Relaxed structures from a DFT study of the etch step (*Si)SiF3 + HCl(g) → *SiH + SiClF3(g) (HCl breaking the last Si-Si back bond) on Si(111), with one H on each top Si atom

They can include metastable forms, forms that only their symmetry keeps from distorting, and reference structures, such as a clean host or a free molecule. Many lattices were held, and may come from another functional. Learned potentials proposed many of the starting structures, and made any amorphous part.

A slab (3 F, 17 H and 55 Si atoms), relaxed in r2SCAN+rVV10 with the first 27 atoms held:
75
Lattice="11.531 0 0 -5.7655 9.9861 0 0 0 25" pbc="T T F"
H 1.922 1.11 6
H 5.765 1.11 6
H 9.609 1.11 6
H 0 4.438 6
H 3.844 4.438 6
H 7.687 4.438 6
H -1.922 7.767 6
H 1.922 7.767 6
H 5.766 7.767 6
Si 1.922 1.11 7.496
Si 5.765 1.11 7.496
Si 9.609 1.11 7.496
Si 0 4.438 7.496
Si 3.844 4.438 7.496
Si 7.687 4.438 7.496
Si -1.922 7.767 7.496
Si 1.922 7.767 7.496
Si 5.766 7.767 7.496
Si 0 0 8.28
Si 3.844 0 8.28
Si 7.687 0 8.28
Si -1.922 3.329 8.28
Si 1.922 3.329 8.28
Si 5.766 3.329 8.28
Si -3.844 6.657 8.28
Si 0 6.657 8.28
Si 3.844 6.657 8.28
Si 0 0 10.628
Si 7.688 0 10.629
Si -1.921 3.327 10.629
Si 1.921 3.327 10.629
Si 5.768 3.328 10.629
Si -3.841 6.659 10.627
Si -0.002 6.657 10.626
Si 3.844 6.659 10.629
Si -1.921 9.983 10.627
Si 0.001 2.218 11.418
Si 3.845 2.216 11.41
Si 7.689 2.218 11.418
Si -1.922 5.546 11.412
Si 1.92 5.549 11.409
Si 5.769 5.549 11.409
Si -3.843 8.877 11.413
Si 0.002 8.875 11.413
Si 3.845 8.877 11.417
Si 0 2.219 13.769
Si 3.844 2.203 13.76
Si 7.688 2.218 13.769
Si -1.922 5.549 13.762
Si 1.908 5.555 13.759
Si 5.779 5.556 13.76
Si -3.842 8.877 13.763
Si 0 8.874 13.762
Si 3.846 8.877 13.769
Si 1.919 1.107 14.533
Si 5.77 1.104 14.532
Si 9.611 1.109 14.533
Si -0.004 4.437 14.532
Si 3.844 4.438 14.479
Si 7.692 4.436 14.531
Si -1.921 7.766 14.526
Si 1.923 7.77 14.531
Si 5.768 7.772 14.533
H 1.928 1.104 16.026
H 5.763 1.096 16.025
H 9.611 1.109 16.028
H -0.006 4.447 16.025
H 7.69 4.446 16.025
H -1.921 7.766 16.02
H 1.916 7.763 16.025
H 5.777 7.767 16.026
Si 3.844 4.43 16.795
F 5.067 3.616 17.389
F 2.532 3.771 17.39
F 3.933 5.889 17.406

A slab (1 Cl, 3 F, 18 H and 55 Si atoms), relaxed in r2SCAN+rVV10 with the first 27 atoms held:
77
Lattice="11.531 0 0 -5.7655 9.9861 0 0 0 27.5" pbc="T T F"
H 1.922 1.11 6
H 5.765 1.11 6
H 9.609 1.11 6
H 0 4.438 6
H 3.844 4.438 6
H 7.687 4.438 6
H -1.922 7.767 6
H 1.922 7.767 6
H 5.766 7.767 6
Si 1.922 1.11 7.496
Si 5.765 1.11 7.496
Si 9.609 1.11 7.496
Si 0 4.438 7.496
Si 3.844 4.438 7.496
Si 7.687 4.438 7.496
Si -1.922 7.767 7.496
Si 1.922 7.767 7.496
Si 5.766 7.767 7.496
Si 0 0 8.28
Si 3.844 0 8.28
Si 7.687 0 8.28
Si -1.922 3.329 8.28
Si 1.922 3.329 8.28
Si 5.766 3.329 8.28
Si -3.844 6.657 8.28
Si 0 6.657 8.28
Si 3.844 6.657 8.28
Si 7.688 0 10.629
Si -1.923 3.328 10.629
Si 1.921 3.328 10.629
Si 5.769 3.327 10.629
Si -3.841 6.66 10.627
Si -0.004 6.659 10.627
Si 3.843 6.659 10.628
Si -5.765 9.984 10.625
Si -1.92 9.983 10.627
Si 0 2.216 11.41
Si 3.846 2.217 11.407
Si 7.69 2.218 11.422
Si -1.923 5.547 11.415
Si 1.919 5.549 11.41
Si 5.768 5.549 11.407
Si -3.843 8.878 11.412
Si 0.002 8.876 11.416
Si 3.846 8.877 11.412
Si 0.001 2.215 13.757
Si 3.849 2.201 13.756
Si 7.69 2.217 13.776
Si -1.925 5.551 13.765
Si 1.903 5.559 13.76
Si 5.782 5.558 13.756
Si -3.838 8.876 13.76
Si 0.001 8.873 13.766
Si 3.846 8.876 13.76
Si 1.921 1.109 14.525
Si 5.771 1.102 14.536
Si 9.615 1.105 14.528
Si -0.009 4.43 14.523
Si 3.843 4.44 14.466
Si 7.691 4.438 14.535
Si -1.921 7.767 14.534
Si 1.928 7.773 14.533
Si 5.77 7.775 14.528
H 1.933 1.115 16.019
H 5.757 1.092 16.029
H 9.627 1.098 16.023
H -0.02 4.41 16.014
H 7.682 4.456 16.029
H -1.926 7.769 16.027
H 1.936 7.775 16.025
H 5.778 7.773 16.02
Si 3.849 4.458 16.778
F 4.94 3.499 17.402
F 2.451 3.994 17.392
F 4.107 5.902 17.377
H 1.028 5.35 18.099
Cl 0.271 6.36 18.332

A slab (1 Cl, 3 F, 18 H and 55 Si atoms), relaxed in r2SCAN+rVV10 with the first 27 atoms held:
77
Lattice="11.531 0 0 -5.7655 9.9861 0 0 0 27.5" pbc="T T F"
H 1.922 1.11 6
H 5.765 1.11 6
H 9.609 1.11 6
H 0 4.438 6
H 3.844 4.438 6
H 7.687 4.438 6
H -1.922 7.767 6
H 1.922 7.767 6
H 5.766 7.767 6
Si 1.922 1.11 7.496
Si 5.765 1.11 7.496
Si 9.609 1.11 7.496
Si 0 4.438 7.496
Si 3.844 4.438 7.496
Si 7.687 4.438 7.496
Si -1.922 7.767 7.496
Si 1.922 7.767 7.496
Si 5.766 7.767 7.496
Si 0 0 8.28
Si 3.844 0 8.28
Si 7.687 0 8.28
Si -1.922 3.329 8.28
Si 1.922 3.329 8.28
Si 5.766 3.329 8.28
Si -3.844 6.657 8.28
Si 0 6.657 8.28
Si 3.844 6.657 8.28
Si 0 0 10.626
Si 3.843 0.001 10.626
Si 7.688 -0.001 10.627
Si -1.921 3.328 10.627
Si 1.922 3.329 10.628
Si 5.768 3.33 10.629
Si -3.843 6.657 10.629
Si 0.002 6.659 10.628
Si 3.847 6.657 10.629
Si 0.001 2.218 11.413
Si 3.845 2.22 11.412
Si 7.69 2.217 11.412
Si -1.919 5.548 11.409
Si 1.925 5.548 11.414
Si 5.768 5.547 11.42
Si -3.843 8.877 11.412
Si -0.001 8.879 11.409
Si 3.845 8.876 11.413
Si 0.001 2.219 13.764
Si 3.844 2.219 13.762
Si 7.692 2.218 13.761
Si -1.918 5.548 13.757
Si 1.924 5.549 13.765
Si 5.772 5.546 13.775
Si -3.842 8.877 13.761
Si -0.005 8.881 13.757
Si 3.846 8.876 13.762
Si 1.923 1.109 14.525
Si 5.769 1.112 14.523
Si 9.612 1.107 14.524
Si 0.002 4.439 14.524
Si 3.845 4.437 14.524
Si 7.7 4.435 14.524
Si -1.922 7.765 14.521
Si 1.918 7.773 14.513
Si 5.769 7.768 14.525
H 1.923 1.106 16.021
H 5.769 1.106 16.019
H 9.613 1.103 16.019
H -0.001 4.441 16.019
H 3.834 4.424 16.019
H 7.726 4.427 16.016
H -1.926 7.762 16.016
H 1.9 7.786 16.006
H 5.776 7.781 16.02
F 5.934 5.279 17.771
Cl 3.488 6.826 18.28
Si 5.063 5.805 18.963
F 4.594 4.577 19.812
F 5.96 6.72 19.862

A slab (1 Cl, 3 F, 18 H and 55 Si atoms), relaxed in r2SCAN+rVV10 with the first 27 atoms held:
77
Lattice="11.531 0 0 -5.7655 9.9861 0 0 0 27.5" pbc="T T F"
H 1.922 1.11 6
H 5.765 1.11 6
H 9.609 1.11 6
H 0 4.438 6
H 3.844 4.438 6
H 7.687 4.438 6
H -1.922 7.767 6
H 1.922 7.767 6
H 5.766 7.767 6
Si 1.922 1.11 7.496
Si 5.765 1.11 7.496
Si 9.609 1.11 7.496
Si 0 4.438 7.496
Si 3.844 4.438 7.496
Si 7.687 4.438 7.496
Si -1.922 7.767 7.496
Si 1.922 7.767 7.496
Si 5.766 7.767 7.496
Si 0 0 8.28
Si 3.844 0 8.28
Si 7.687 0 8.28
Si -1.922 3.329 8.28
Si 1.922 3.329 8.28
Si 5.766 3.329 8.28
Si -3.844 6.657 8.28
Si 0 6.657 8.28
Si 3.844 6.657 8.28
Si 7.69 0 10.63
Si -1.92 3.328 10.628
Si 1.921 3.326 10.627
Si 5.768 3.327 10.627
Si -3.839 6.659 10.626
Si -0.002 6.659 10.625
Si 3.844 6.661 10.629
Si -1.921 9.982 10.625
Si 5.765 9.984 10.629
Si 0.001 2.218 11.414
Si 3.844 2.214 11.404
Si 7.689 2.218 11.417
Si -1.92 5.545 11.414
Si 1.921 5.548 11.405
Si 5.77 5.548 11.406
Si -3.844 8.876 11.415
Si 0.003 8.877 11.414
Si 3.846 8.878 11.424
Si 0.002 2.216 13.765
Si 3.847 2.195 13.755
Si 7.69 2.219 13.766
Si -1.919 5.547 13.764
Si 1.909 5.554 13.753
Si 5.786 5.559 13.754
Si -3.84 8.876 13.765
Si 0.002 8.875 13.764
Si 3.845 8.878 13.781
Si 1.92 1.106 14.534
Si 5.774 1.104 14.532
Si 9.612 1.115 14.535
Si -0.001 4.432 14.531
Si 3.848 4.435 14.454
Si 7.694 4.436 14.531
Si -1.919 7.766 14.528
Si 1.922 7.767 14.535
Si 5.771 7.771 14.536
H 1.931 1.108 16.027
H 5.765 1.104 16.026
H 9.612 1.133 16.027
H 0.006 4.443 16.025
H 7.692 4.444 16.025
H 1.903 7.749 16.028
H -1.918 7.765 16.023
H 5.788 7.756 16.029
Si 3.853 4.416 16.765
F 2.605 3.663 17.379
F 5.148 3.732 17.367
F 3.809 5.889 17.375
H 3.806 7.818 18
Cl 3.823 9.052 18.349

A slab (1 Cl, 3 F, 18 H and 55 Si atoms), relaxed in r2SCAN+rVV10 with the first 27 atoms held:
77
Lattice="11.531 0 0 -5.7655 9.9861 0 0 0 27.5" pbc="T T F"
H 1.922 1.11 6
H 5.765 1.11 6
H 9.609 1.11 6
H 0 4.438 6
H 3.844 4.438 6
H 7.687 4.438 6
H -1.922 7.767 6
H 1.922 7.767 6
H 5.766 7.767 6
Si 1.922 1.11 7.496
Si 5.765 1.11 7.496
Si 9.609 1.11 7.496
Si 0 4.438 7.496
Si 3.844 4.438 7.496
Si 7.687 4.438 7.496
Si -1.922 7.767 7.496
Si 1.922 7.767 7.496
Si 5.766 7.767 7.496
Si 0 0 8.28
Si 3.844 0 8.28
Si 7.687 0 8.28
Si -1.922 3.329 8.28
Si 1.922 3.329 8.28
Si 5.766 3.329 8.28
Si -3.844 6.657 8.28
Si 0 6.657 8.28
Si 3.844 6.657 8.28
Si -0.001 -0.001 10.628
Si 7.689 0 10.629
Si -1.922 3.328 10.625
Si 1.922 3.327 10.628
Si 5.767 3.327 10.629
Si -3.842 6.658 10.627
Si 0 6.658 10.627
Si 3.844 6.658 10.629
Si -1.921 9.983 10.627
Si -0.001 2.219 11.411
Si 3.845 2.215 11.411
Si 7.69 2.219 11.414
Si -1.921 5.546 11.409
Si 1.922 5.547 11.411
Si 5.768 5.548 11.411
Si -3.843 8.876 11.414
Si 0.002 8.877 11.414
Si 3.845 8.876 11.419
Si -0.001 2.218 13.759
Si 3.846 2.198 13.761
Si 7.691 2.219 13.762
Si -1.919 5.54 13.757
Si 1.914 5.551 13.762
Si 5.78 5.554 13.761
Si -3.847 8.881 13.764
Si 0.009 8.88 13.764
Si 3.846 8.877 13.772
Si 1.914 1.112 14.533
Si 5.777 1.11 14.534
Si 9.611 1.111 14.53
Si 0 4.433 14.531
Si 3.849 4.43 14.481
Si 7.693 4.435 14.532
Si -1.919 7.763 14.502
Si 1.925 7.767 14.537
Si 5.768 7.769 14.536
H 1.902 1.116 16.023
H 5.789 1.113 16.025
H 9.613 1.121 16.024
H -0.005 4.439 16.024
H 7.697 4.442 16.025
H -1.919 7.731 16.003
H 1.914 7.762 16.03
H 5.778 7.765 16.03
Si 3.85 4.407 16.797
H -1.943 9.097 17.338
F 2.573 3.679 17.385
F 5.117 3.663 17.384
F 3.856 5.871 17.401
Cl 3.842 0.108 18.146

A slab (1 Cl, 3 F, 18 H and 55 Si atoms), relaxed in r2SCAN+rVV10 with the first 27 atoms held:
77
Lattice="11.531 0 0 -5.7655 9.9861 0 0 0 27.5" pbc="T T F"
H 1.922 1.11 6
H 5.765 1.11 6
H 9.609 1.11 6
H 0 4.438 6
H 3.844 4.438 6
H 7.687 4.438 6
H -1.922 7.767 6
H 1.922 7.767 6
H 5.766 7.767 6
Si 1.922 1.11 7.496
Si 5.765 1.11 7.496
Si 9.609 1.11 7.496
Si 0 4.438 7.496
Si 3.844 4.438 7.496
Si 7.687 4.438 7.496
Si -1.922 7.767 7.496
Si 1.922 7.767 7.496
Si 5.766 7.767 7.496
Si 0 0 8.28
Si 3.844 0 8.28
Si 7.687 0 8.28
Si -1.922 3.329 8.28
Si 1.922 3.329 8.28
Si 5.766 3.329 8.28
Si -3.844 6.657 8.28
Si 0 6.657 8.28
Si 3.844 6.657 8.28
Si 0 0 10.628
Si 7.69 0 10.629
Si -1.922 3.328 10.628
Si 1.921 3.328 10.628
Si 5.768 3.327 10.628
Si -3.84 6.658 10.626
Si -0.002 6.659 10.627
Si 3.844 6.661 10.629
Si -1.921 9.983 10.626
Si 0.001 2.219 11.414
Si 3.845 2.216 11.407
Si 7.689 2.218 11.417
Si -1.921 5.546 11.413
Si 1.921 5.549 11.406
Si 5.769 5.549 11.407
Si -3.843 8.877 11.412
Si 0.003 8.878 11.413
Si 3.846 8.878 11.424
Si 0.001 2.217 13.764
Si 3.846 2.197 13.756
Si 7.691 2.218 13.767
Si -1.919 5.549 13.762
Si 1.909 5.555 13.756
Si 5.786 5.556 13.755
Si -3.838 8.876 13.76
Si 0.002 8.875 13.762
Si 3.847 8.879 13.78
Si 1.919 1.105 14.531
Si 5.774 1.105 14.532
Si 9.613 1.114 14.536
Si -0.001 4.433 14.53
Si 3.848 4.435 14.464
Si 7.696 4.435 14.531
Si -1.918 7.766 14.526
Si 1.923 7.769 14.534
Si 5.773 7.77 14.532
H 1.926 1.101 16.025
H 5.762 1.102 16.025
H 9.613 1.13 16.028
H 0.001 4.443 16.024
H 7.692 4.446 16.025
H -1.919 7.766 16.02
H 1.903 7.756 16.027
H 5.795 7.754 16.025
Si 3.842 4.412 16.776
F 2.577 3.678 17.379
F 5.12 3.714 17.393
F 3.816 5.885 17.389
H 3.886 7.763 18.047
Cl 3.927 9.02 18.302
